Relaxed structures from a DFT study of N on O's site in amorphous Ga-Zn oxide (Ga:Zn = 5:1)

They can include metastable forms and reference structures, such as a clean host or a free molecule. Learned potentials proposed many of the starting structures, and made any amorphous part.

A periodic cell (Ga60NO101Zn12, charge -1), relaxed in HSE06:
174
Lattice="12.803 0 0 0 12.803 0 0 0 12.803" pbc="T T T"
O 7.665 9.283 0.039
O 0.394 2.112 0.052
O 2.398 8.191 0.073
Zn 11.972 10.651 0.17
Ga 9.544 3.166 0.288
Ga 2.375 9.972 0.323
O 10.075 1.445 0.428
Ga 3.92 7.246 0.357
O 5.361 0.225 0.606
O 7.563 6.334 0.578
O 9.026 11.77 0.632
Ga 2.111 2.147 0.769
O 11.025 4.244 0.782
O 10.489 9.304 0.849
O 12.632 7.258 0.852
O 5.535 4.209 1.017
Ga 7.163 12.473 0.968
Ga 5.864 2.127 1.165
Ga 7.01 7.96 1.168
O 0.964 10.64 1.246
O 11.902 12.319 1.324
O 2.305 0.369 1.429
O 3.831 10.537 1.441
Zn 1.163 5.958 1.527
O 8.318 3.604 1.593
O 5.207 8.07 1.583
Ga 8.769 10.126 1.646
Ga 3.988 12.375 1.62
Ga 7.071 4.987 1.7
O 3.121 6.128 1.801
Ga 10.167 12.704 1.805
O 7.34 1.284 2.026
Ga 11.483 8.137 1.953
O 4.393 2.245 2.232
O 1.919 3.318 2.177
Zn 3.816 4.17 2.191
Ga 0.78 12.236 2.228
O 7.01 11.171 2.275
Ga 10.969 5.046 2.474
O 8.129 8.596 2.542
O 10.324 6.806 2.714
Ga 4.436 9.275 2.796
O 12.73 5.293 2.9
O 9.838 11.068 2.885
Ga 8.665 2.37 2.998
O 0.162 1.031 3.228
O 9.981 1.032 3.231
O 7.363 5.763 3.275
O 2.782 8.568 3.332
O 4.62 12.598 3.341
O 12.437 8.679 3.401
O 10.14 3.826 3.513
Ga 3.449 6.644 3.609
Ga 1.26 2.478 3.666
Ga 9.032 7.592 3.82
Ga 4.379 1.512 3.911
O 4.373 4.981 3.877
O 1.24 11.276 3.882
Ga 6.198 11.647 3.874
Ga 1.236 9.361 3.965
O 4.965 7.641 4.188
O 5.167 10.139 4.294
Ga 11.389 0.867 4.469
O 2.811 2.174 4.632
Ga 6.365 6.493 4.562
Ga 9.779 10.648 4.633
Ga 0.355 5.228 4.671
O 1.988 6.109 4.692
O 8.204 2.687 4.773
O 10.106 8.828 4.916
O 5.433 2.517 5.023
O 0.477 3.436 5.044
O 6.599 0.082 5.17
O 7.867 7.397 5.207
Ga 9.796 3.548 5.293
Zn 11.905 8.058 5.318
O 8.03 10.694 5.287
O 10.838 11.963 5.386
Ga 1.427 12.289 5.403
Ga 4.733 4.188 5.494
O 0.033 0.654 5.715
O 10.934 2.181 5.736
O 11.972 6.098 5.742
N 0.986 8.693 5.805
Ga 4.586 9.065 5.773
O 3.062 0.066 5.878
Ga 6.995 1.844 5.898
O 5.809 5.574 6.064
Ga 2.06 7.168 6.202
Zn 7.858 8.983 6.237
O 3.821 7.531 6.511
Ga 3.049 1.99 6.558
Ga 12.64 2.425 6.601
O 9.652 4.807 6.554
Ga 7.384 11.89 6.617
O 3.398 10.257 6.664
O 3.563 3.801 6.845
O 0.743 11.414 6.941
O 6.006 8.678 7.021
Ga 11.783 12.123 6.979
O 8.104 0.707 7.115
Ga 1.655 9.828 7.15
Ga 3.996 12.082 7.249
O 6.674 3.085 7.333
Ga 11.292 5.362 7.409
O 5.704 11.434 7.388
O 1.465 1.829 7.496
Ga 5.469 6.797 7.46
O 4.407 1.23 7.628
O 1.702 6.24 7.728
O 12.287 3.807 7.798
Zn 8.085 4.472 7.75
O 7.948 10.492 7.924
O 7.177 6.177 8.186
O 12.028 0.666 8.296
Zn 3.073 4.929 8.35
O 11.924 7.013 8.346
O 10.908 11.054 8.321
O 9.474 8.283 8.539
Ga 6.166 10.027 8.548
Ga 5.53 2.342 8.574
Ga 1.238 0.349 8.762
Ga 8.429 1.284 8.841
O 9.09 2.966 8.822
O 2.858 11.985 8.762
O 4.412 6.327 8.909
Ga 0.827 7.3 8.898
O 1.361 9.124 8.867
Ga 9.457 10.108 8.904
O 10.188 5.376 9.086
Ga 7.921 7.445 9.197
Zn 0.454 3.192 9.408
O 6.705 1.257 9.535
O 6.577 8.565 9.627
Ga 10.561 7.094 9.65
Ga 11.34 12.35 9.688
O 0.386 11.836 9.81
O 9.483 0.181 9.857
O 4.561 3.176 9.93
O 2.051 4.223 9.854
Ga 10.125 3.811 10.045
O 1.513 1.585 10.119
O 5.393 10.733 10.144
Ga 1.168 10.304 10.319
Ga 3.843 11.672 10.324
Ga 3.154 2.155 10.595
Ga 5.061 6.501 10.588
O 1.122 6.885 10.666
O 9.209 10.284 10.713
O 4.248 0.564 10.849
O 11.776 3.4 10.77
O 8.769 7.087 10.773
O 6.22 5.143 10.99
Ga 6.054 0.841 11.219
Ga 2.046 5.358 11.248
O 11.196 7.707 11.211
Zn 6.27 9.406 11.402
O 2.663 10.732 11.377
O 9.06 3.964 11.546
Ga 9.145 12.011 11.474
Zn 7.978 5.568 11.636
O 11.13 12.115 11.552
O 0.214 9.596 11.677
Ga 5.089 3.922 11.83
O 3.771 5.653 11.832
O 5.124 7.853 11.801
Ga 0.091 7.787 11.941
Zn 9.523 8.666 11.886
O 7.35 12.519 11.865
O 6.192 2.417 12.165
O 3.307 2.843 12.325
Ga 12.429 3.744 12.478
Zn 11.847 0.822 12.567
O 0.975 4.931 12.641
